Relaxed structures from a DFT study of interstitial Ni at the 30° Shockley partial in Si (Fd-3m)

They can include metastable forms and reference structures, such as a clean host or a free molecule. Learned potentials proposed many of the starting structures, and made any amorphous part.

The defect in the dipole's cell (NiSi576), relaxed in r2SCAN:
577
Lattice="20.5541 -18.8822 0.9265 19.5229 18.8822 -0.7957 0 0 15.3992" pbc="T T T"
Si 11.991 9.023 -0.324
Si 27.567 9.825 -0.263
Si 16.501 5.885 -0.153
Si 25.384 6.67 -0.175
Si 25.363 9.019 -0.184
Si 14.236 9.792 -0.212
Si 14.266 12.154 -0.196
Si 16.552 3.53 -0.087
Si 23.229 3.529 -0.073
Si 23.174 5.882 -0.125
Si 18.727 6.666 -0.124
Si 18.707 9.022 -0.139
Si 20.931 9.805 -0.134
Si 20.938 12.162 -0.104
Si 23.158 12.948 -0.13
Si 16.498 12.959 -0.113
Si 23.191 15.305 -0.064
Si 21.021 2.74 -0.048
Si 16.543 15.324 -0.045
Si 18.793 16.106 -0.015
Si 12.379 -0.41 0.14
Si 18.916 -0.398 0.08
Si 14.552 0.389 0.067
Si 21.121 0.386 0.059
Si 25.755 -2.746 0.245
Si 12.421 -2.777 0.266
Si 28.083 -6.666 0.397
Si 10.287 -6.033 0.437
Si 10.283 -3.725 0.437
Si 30.291 -3.454 0.409
Si 30.318 -5.846 0.493
Si 8.048 -6.726 0.557
Si 5.875 -2.774 0.672
Si 32.559 -2.775 0.784
Si 5.949 -0.393 0.851
Si 3.785 0.407 0.944
Si 39.542 -0.409 1.073
Si 37.345 0.382 1.136
Si 4.062 2.762 1.165
Si 6.33 3.527 1.244
Si 32.859 -0.436 1.346
Si 6.374 5.891 1.319
Si 33.102 3.641 1.416
Si 33.128 5.974 1.476
Si 8.622 6.641 1.517
Si 28.702 6.717 1.611
Si 28.689 9.056 1.633
Si 10.868 9.824 1.575
Si 9.184 -0.623 1.718
Si 10.949 2.693 1.68
Si 30.913 2.86 1.657
Si 13.136 5.878 1.678
Si 26.507 5.896 1.738
Si 15.359 9.025 1.734
Si 13.174 3.515 1.76
Si 26.552 3.543 1.788
Si 19.844 5.88 1.81
Si 15.369 6.664 1.757
Si 22.061 6.663 1.8
Si 22.038 9.016 1.788
Si 17.59 9.808 1.782
Si 24.254 9.799 1.751
Si 24.253 12.148 1.776
Si 17.606 12.168 1.812
Si 19.836 12.953 1.83
Si 28.843 -0.375 1.938
Si 24.483 0.39 1.937
Si 17.682 2.742 1.861
Si 24.353 2.744 1.851
Si 19.899 3.525 1.866
Si 19.882 15.31 1.901
Si 22.109 16.106 1.884
Si 15.598 -0.4 2.041
Si 22.277 -0.4 1.975
Si 11.245 0.367 2.037
Si 17.803 0.39 2.002
Si 17.962 -16.125 2.1
Si 20.187 -15.321 2.083
Si 20.179 -3.534 2.111
Si 15.725 -2.753 2.127
Si 22.397 -2.752 2.115
Si 20.239 -12.962 2.153
Si 22.469 -12.179 2.168
Si 15.824 -12.149 2.206
Si 15.823 -9.801 2.231
Si 22.487 -9.819 2.196
Si 18.04 -9.021 2.193
Si 24.719 -9.04 2.242
Si 18.017 -6.669 2.179
Si 24.709 -6.678 2.219
Si 13.57 -5.903 2.244
Si 20.234 -5.888 2.168
Si 13.527 -3.55 2.193
Si 26.898 -3.526 2.211
Si 26.94 -5.89 2.296
Si 9.168 -2.883 2.329
Si 29.119 -2.703 2.281
Si 30.919 0.595 2.267
Si 29.194 -9.861 2.399
Si 11.386 -9.06 2.351
Si 11.374 -6.723 2.373
Si 31.438 -6.68 2.457
Si 6.942 -5.957 2.501
Si 6.96 -3.618 2.547
Si 33.663 -3.683 2.647
Si 33.706 -6.001 2.666
Si 7.254 0.365 2.699
Si 35.992 -2.808 2.824
Si 2.713 -0.407 2.862
Si 0.522 0.398 2.915
Si 36.262 -0.395 3.065
Ni 34.113 -1.548 3.236
Si 34.152 0.634 3.158
Si 7.476 2.705 3.152
Si 34.207 2.946 3.331
Si 32.025 6.726 3.43
Si 9.747 3.431 3.536
Si 29.797 3.711 3.544
Si 9.752 5.822 3.476
Si 29.789 6.022 3.546
Si 11.992 9.025 3.53
Si 11.988 6.645 3.576
Si 27.582 9.81 3.586
Si 14.318 2.735 3.727
Si 27.657 2.767 3.714
Si 16.496 5.881 3.699
Si 23.184 5.881 3.722
Si 18.722 6.664 3.726
Si 25.395 6.673 3.671
Si 18.707 9.022 3.71
Si 25.369 9.023 3.665
Si 14.235 9.798 3.653
Si 20.931 9.807 3.715
Si 14.267 12.163 3.695
Si 20.944 12.164 3.743
Si 16.503 12.951 3.745
Si 23.167 12.95 3.717
Si 27.707 0.401 3.837
Si 21.029 2.741 3.8
Si 16.545 3.524 3.765
Si 23.238 3.528 3.774
Si 16.547 15.311 3.82
Si 23.213 15.308 3.78
Si 18.786 16.107 3.841
Si 18.959 -0.396 3.918
Si 25.532 -0.397 3.91
Si 14.439 0.386 3.948
Si 21.163 0.389 3.897
Si 21.274 -16.116 4
Si 23.516 -15.322 4.023
Si 19.057 -2.749 4.025
Si 12.226 -0.428 4.047
Si 16.922 -15.274 4.052
Si 23.575 -12.962 4.097
Si 16.932 -12.926 4.116
Si 19.15 -12.154 4.088
Si 19.152 -9.802 4.115
Si 21.375 -9.026 4.118
Si 21.354 -6.671 4.102
Si 16.903 -5.889 4.106
Si 23.579 -5.895 4.129
Si 16.849 -3.537 4.052
Si 23.527 -3.539 4.062
Si 12.414 -2.774 4.123
Si 25.746 -2.745 4.101
Si 25.818 -12.187 4.161
Si 12.507 -9.826 4.248
Si 25.844 -9.819 4.181
Si 14.714 -9.025 4.167
Si 14.693 -6.676 4.157
Si 28.097 -6.656 4.246
Si 28.085 -9.038 4.296
Si 10.243 -5.912 4.294
Si 30.336 -5.831 4.34
Si 10.223 -3.552 4.301
Si 30.348 -3.437 4.261
Si 8.045 -6.726 4.409
Si 5.916 -2.792 4.514
Si 32.64 -2.75 4.62
Si 6.13 -0.43 4.638
Si 3.922 0.391 4.746
Si 30.958 0.595 4.713
Si 33.03 -0.373 5.031
Si 39.489 -0.407 4.96
Si 37.297 0.403 5.031
Si 4.082 2.755 5.004
Si 6.345 3.519 5.077
Si 6.385 5.888 5.16
Si 33.117 3.656 5.299
Si 33.135 5.986 5.343
Si 30.935 2.853 5.374
Si 8.631 6.646 5.362
Si 10.875 9.844 5.425
Si 10.922 2.679 5.545
Si 13.127 5.866 5.532
Si 28.699 6.72 5.508
Si 28.688 9.058 5.507
Si 13.158 3.499 5.615
Si 26.545 3.546 5.638
Si 26.502 5.898 5.595
Si 15.363 6.653 5.609
Si 22.063 6.663 5.646
Si 15.359 9.014 5.587
Si 22.038 9.015 5.636
Si 17.591 9.801 5.633
Si 24.253 9.797 5.6
Si 24.249 12.145 5.63
Si 28.998 -0.357 5.69
Si 17.686 2.744 5.707
Si 24.348 2.745 5.709
Si 19.902 3.527 5.713
Si 19.846 5.881 5.657
Si 17.614 12.16 5.663
Si 19.842 12.952 5.677
Si 19.894 15.31 5.744
Si 22.122 16.107 5.726
Si 15.633 -0.4 5.845
Si 17.829 0.392 5.823
Si 24.448 0.391 5.83
Si 20.185 -15.315 5.94
Si 22.251 -0.401 5.853
Si 17.957 -16.109 5.969
Si 20.238 -12.956 6.007
Si 22.468 -12.171 6.022
Si 22.489 -9.812 6.047
Si 18.041 -9.019 6.046
Si 18.015 -6.668 6.034
Si 20.233 -5.888 6.021
Si 13.533 -3.554 6.041
Si 20.176 -3.535 5.964
Si 15.73 -2.753 5.969
Si 22.392 -2.753 5.968
Si 11.088 0.348 5.988
Si 15.83 -12.143 6.058
Si 15.825 -9.796 6.084
Si 24.722 -9.032 6.094
Si 24.717 -6.669 6.068
Si 13.575 -5.906 6.087
Si 26.952 -5.878 6.141
Si 26.921 -3.51 6.057
Si 29.158 -2.69 6.118
Si 29.202 -9.852 6.247
Si 11.387 -9.063 6.178
Si 11.378 -6.727 6.174
Si 31.446 -6.654 6.309
Si 9.142 -2.873 6.307
Si 6.936 -5.96 6.356
Si 6.941 -3.622 6.426
Si 33.689 -5.893 6.519
Si 33.729 -3.521 6.582
Si 35.991 -2.762 6.672
Si 2.777 -0.406 6.659
Si 0.584 0.398 6.724
Si 7.089 0.394 6.652
Si 36.159 -0.4 6.941
Si 9.14 -0.621 6.962
Si 7.447 2.724 7.022
Si 33.958 0.428 7.055
Si 34.168 2.79 7.18
Si 9.745 5.83 7.329
Si 32.025 6.735 7.289
Si 9.732 3.442 7.392
Si 29.855 3.541 7.38
Si 29.833 5.905 7.389
Si 11.984 6.649 7.426
Si 11.993 9.029 7.377
Si 27.568 9.824 7.436
Si 16.502 5.883 7.548
Si 25.384 6.67 7.524
Si 25.363 9.019 7.516
Si 14.233 9.809 7.494
Si 14.258 12.178 7.515
Si 27.855 0.419 7.629
Si 14.332 2.735 7.573
Si 27.663 2.765 7.556
Si 16.553 3.528 7.614
Si 23.229 3.53 7.626
Si 23.174 5.882 7.574
Si 18.727 6.665 7.576
Si 18.708 9.021 7.562
Si 20.932 9.805 7.566
Si 20.94 12.162 7.596
Si 23.159 12.948 7.57
Si 16.5 12.953 7.584
Si 23.193 15.305 7.636
Si 25.641 -0.395 7.728
Si 21.021 2.74 7.651
Si 16.557 15.314 7.654
Si 18.8 16.106 7.683
Si 21.29 -16.115 7.843
Si 12.379 -0.411 7.84
Si 18.916 -0.398 7.779
Si 14.552 0.388 7.766
Si 21.121 0.387 7.758
Si 16.866 -15.306 7.909
Si 23.53 -15.323 7.864
Si 23.582 -12.964 7.94
Si 19.135 -12.168 7.94
Si 16.84 -3.535 7.904
Si 23.533 -3.534 7.909
Si 19.048 -2.75 7.877
Si 25.76 -2.746 7.944
Si 16.912 -12.95 7.971
Si 25.824 -12.193 8.005
Si 19.148 -9.812 7.966
Si 25.846 -9.824 8.028
Si 14.707 -9.027 8.02
Si 21.372 -9.03 7.969
Si 14.682 -6.678 8.011
Si 21.356 -6.673 7.951
Si 16.894 -5.888 7.958
Si 23.583 -5.892 7.977
Si 12.421 -2.778 7.966
Si 12.491 -9.805 8.104
Si 28.084 -9.04 8.145
Si 28.089 -6.659 8.097
Si 10.287 -6.033 8.138
Si 10.283 -3.725 8.137
Si 30.329 -3.442 8.129
Si 30.324 -5.834 8.196
Si 8.048 -6.726 8.257
Si 5.876 -2.774 8.373
Si 32.6 -2.713 8.511
Si 5.951 -0.393 8.55
Si 3.786 0.409 8.643
Si 39.552 -0.408 8.771
Si 37.362 0.397 8.827
Si 4.064 2.763 8.865
Si 6.332 3.53 8.944
Si 32.824 -0.376 8.988
Si 6.377 5.894 9.018
Si 33.117 3.611 9.144
Si 33.134 5.951 9.187
Si 8.626 6.647 9.216
Si 28.702 6.717 9.31
Si 28.688 9.055 9.333
Si 10.876 9.84 9.274
Si 9.184 -0.623 9.417
Si 10.95 2.694 9.379
Si 30.909 2.873 9.354
Si 13.136 5.878 9.377
Si 26.506 5.896 9.437
Si 15.358 9.027 9.432
Si 13.174 3.515 9.46
Si 26.55 3.543 9.486
Si 19.845 5.879 9.51
Si 15.368 6.665 9.455
Si 22.062 6.663 9.5
Si 22.039 9.016 9.487
Si 17.59 9.809 9.482
Si 24.254 9.799 9.451
Si 24.254 12.148 9.476
Si 17.606 12.169 9.512
Si 19.836 12.952 9.529
Si 28.832 -0.377 9.64
Si 24.48 0.39 9.634
Si 17.683 2.741 9.561
Si 24.352 2.744 9.55
Si 19.899 3.525 9.566
Si 19.885 15.31 9.601
Si 22.111 16.106 9.585
Si 15.598 -0.4 9.741
Si 22.275 -0.4 9.673
Si 11.245 0.368 9.737
Si 17.804 0.389 9.702
Si 17.965 -16.115 9.802
Si 20.191 -15.319 9.782
Si 20.177 -3.535 9.809
Si 15.725 -2.753 9.828
Si 22.394 -2.753 9.812
Si 20.24 -12.961 9.853
Si 15.822 -12.152 9.911
Si 22.47 -12.178 9.868
Si 15.822 -9.804 9.933
Si 22.487 -9.818 9.896
Si 18.038 -9.024 9.894
Si 24.719 -9.04 9.942
Si 18.016 -6.671 9.879
Si 24.709 -6.678 9.918
Si 13.57 -5.903 9.945
Si 20.233 -5.889 9.868
Si 13.527 -3.55 9.893
Si 26.902 -3.527 9.911
Si 26.94 -5.89 9.994
Si 9.168 -2.882 10.029
Si 29.126 -2.705 9.986
Si 30.894 0.613 9.966
Si 29.201 -9.852 10.098
Si 11.385 -9.058 10.056
Si 11.374 -6.721 10.075
Si 31.45 -6.659 10.155
Si 6.942 -5.957 10.201
Si 6.96 -3.618 10.248
Si 33.699 -5.905 10.356
Si 33.742 -3.539 10.419
Si 7.254 0.365 10.399
Si 36.011 -2.774 10.513
Si 2.716 -0.407 10.562
Si 0.526 0.398 10.616
Si 36.288 -0.419 10.744
Si 34.122 0.379 10.846
Si 7.476 2.705 10.851
Si 34.199 2.762 11.018
Si 32.029 6.716 11.131
Si 9.747 3.432 11.235
Si 29.794 3.716 11.245
Si 9.752 5.823 11.175
Si 29.789 6.024 11.247
Si 11.993 9.027 11.227
Si 11.988 6.647 11.275
Si 14.232 9.809 11.344
Si 27.582 9.809 11.286
Si 14.318 2.735 11.426
Si 27.655 2.769 11.413
Si 16.497 5.879 11.395
Si 23.184 5.881 11.422
Si 18.722 6.665 11.426
Si 25.394 6.674 11.371
Si 18.706 9.023 11.41
Si 25.368 9.023 11.365
Si 20.931 9.807 11.415
Si 14.253 12.178 11.368
Si 20.944 12.164 11.443
Si 16.494 12.953 11.44
Si 23.166 12.95 11.417
Si 27.695 0.402 11.535
Si 21.029 2.741 11.5
Si 16.546 3.522 11.464
Si 23.238 3.527 11.474
Si 16.544 15.313 11.515
Si 23.213 15.308 11.481
Si 18.785 16.105 11.541
Si 18.959 -0.396 11.618
Si 25.524 -0.399 11.608
Si 14.439 0.386 11.647
Si 21.163 0.388 11.597
Si 21.275 -16.116 11.7
Si 23.517 -15.322 11.723
Si 19.057 -2.75 11.725
Si 12.226 -0.428 11.747
Si 16.882 -15.315 11.751
Si 16.917 -12.958 11.815
Si 23.575 -12.963 11.796
Si 19.137 -12.172 11.787
Si 19.145 -9.815 11.815
Si 21.369 -9.033 11.818
Si 21.35 -6.677 11.802
Si 16.903 -5.89 11.805
Si 23.575 -5.899 11.828
Si 16.849 -3.538 11.752
Si 23.52 -3.542 11.759
Si 12.414 -2.773 11.823
Si 25.738 -2.747 11.795
Si 25.817 -12.188 11.86
Si 12.509 -9.833 11.949
Si 25.843 -9.821 11.881
Si 14.713 -9.026 11.868
Si 14.693 -6.677 11.857
Si 28.09 -6.662 11.946
Si 28.083 -9.042 11.995
Si 10.242 -5.909 11.995
Si 30.328 -5.843 12.041
Si 10.223 -3.549 12.001
Si 30.339 -3.455 11.973
Si 8.045 -6.726 12.109
Si 5.916 -2.793 12.214
Si 32.624 -2.736 12.338
Si 6.13 -0.431 12.338
Si 3.922 0.39 12.448
Si 30.936 0.607 12.421
Si 32.983 -0.41 12.747
Si 39.491 -0.408 12.661
Si 37.298 0.394 12.728
Si 4.082 2.754 12.704
Si 6.345 3.518 12.777
Si 6.384 5.886 12.859
Si 33.135 3.606 12.967
Si 33.141 5.947 13.032
Si 30.933 2.86 13.076
Si 8.63 6.643 13.061
Si 10.873 9.837 13.124
Si 10.921 2.679 13.244
Si 13.127 5.866 13.23
Si 28.698 6.72 13.21
Si 28.688 9.058 13.207
Si 13.158 3.499 13.314
Si 26.545 3.547 13.338
Si 26.501 5.899 13.295
Si 15.363 6.653 13.304
Si 22.063 6.663 13.346
Si 15.359 9.013 13.276
Si 22.037 9.015 13.335
Si 17.589 9.805 13.332
Si 24.253 9.797 13.3
Si 24.249 12.145 13.33
Si 28.982 -0.358 13.387
Si 17.686 2.744 13.407
Si 24.348 2.745 13.409
Si 19.902 3.526 13.413
Si 19.846 5.881 13.356
Si 17.608 12.166 13.361
Si 19.839 12.951 13.376
Si 19.89 15.309 13.446
Si 22.119 16.106 13.425
Si 15.633 -0.4 13.545
Si 17.83 0.392 13.522
Si 24.446 0.391 13.532
Si 20.181 -15.319 13.64
Si 22.25 -0.402 13.554
Si 17.953 -16.118 13.661
Si 20.234 -12.962 13.706
Si 22.464 -12.175 13.721
Si 22.485 -9.815 13.747
Si 18.038 -9.024 13.745
Si 18.014 -6.672 13.733
Si 20.231 -5.891 13.721
Si 13.533 -3.554 13.741
Si 20.175 -3.537 13.663
Si 15.731 -2.753 13.669
Si 22.39 -2.755 13.667
Si 11.088 0.348 13.687
Si 15.826 -12.154 13.754
Si 15.823 -9.805 13.782
Si 24.719 -9.036 13.793
Si 24.712 -6.673 13.768
Si 13.575 -5.905 13.786
Si 26.946 -5.883 13.84
Si 26.903 -3.515 13.75
Si 29.133 -2.693 13.81
Si 29.2 -9.856 13.947
Si 11.386 -9.061 13.873
Si 11.377 -6.725 13.872
Si 31.442 -6.663 14.008
Si 9.141 -2.872 14.007
Si 6.935 -5.96 14.056
Si 6.941 -3.622 14.126
Si 33.689 -5.909 14.212
Si 33.725 -3.542 14.272
Si 35.983 -2.765 14.369
Si 2.774 -0.406 14.36
Si 0.58 0.397 14.428
Si 7.089 0.393 14.352
Si 36.15 -0.404 14.637
Si 9.14 -0.62 14.662
Si 7.446 2.723 14.722
Si 33.939 0.393 14.781
Si 34.158 2.764 14.878
Si 9.744 5.827 15.029
Si 32.026 6.731 14.968
Si 9.731 3.44 15.091
Si 29.857 3.541 15.084
Si 29.833 5.904 15.09
Si 11.983 6.645 15.125
Si 27.854 0.419 15.332
Si 14.332 2.735 15.273
Si 27.664 2.765 15.256
Si 25.64 -0.396 15.429
Si 21.287 -16.117 15.543
Si 16.858 -15.323 15.607
Si 23.528 -15.325 15.564
Si 23.58 -12.966 15.639
Si 19.13 -12.175 15.639
Si 16.841 -3.535 15.603
Si 23.53 -3.536 15.609
Si 19.049 -2.75 15.577
Si 16.908 -12.962 15.667
Si 25.822 -12.196 15.704
Si 19.145 -9.816 15.665
Si 25.843 -9.827 15.728
Si 14.708 -9.028 15.716
Si 21.37 -9.032 15.669
Si 14.683 -6.679 15.709
Si 21.355 -6.675 15.651
Si 16.894 -5.889 15.656
Si 23.581 -5.894 15.677
Si 12.491 -9.808 15.793
Si 28.08 -9.046 15.844
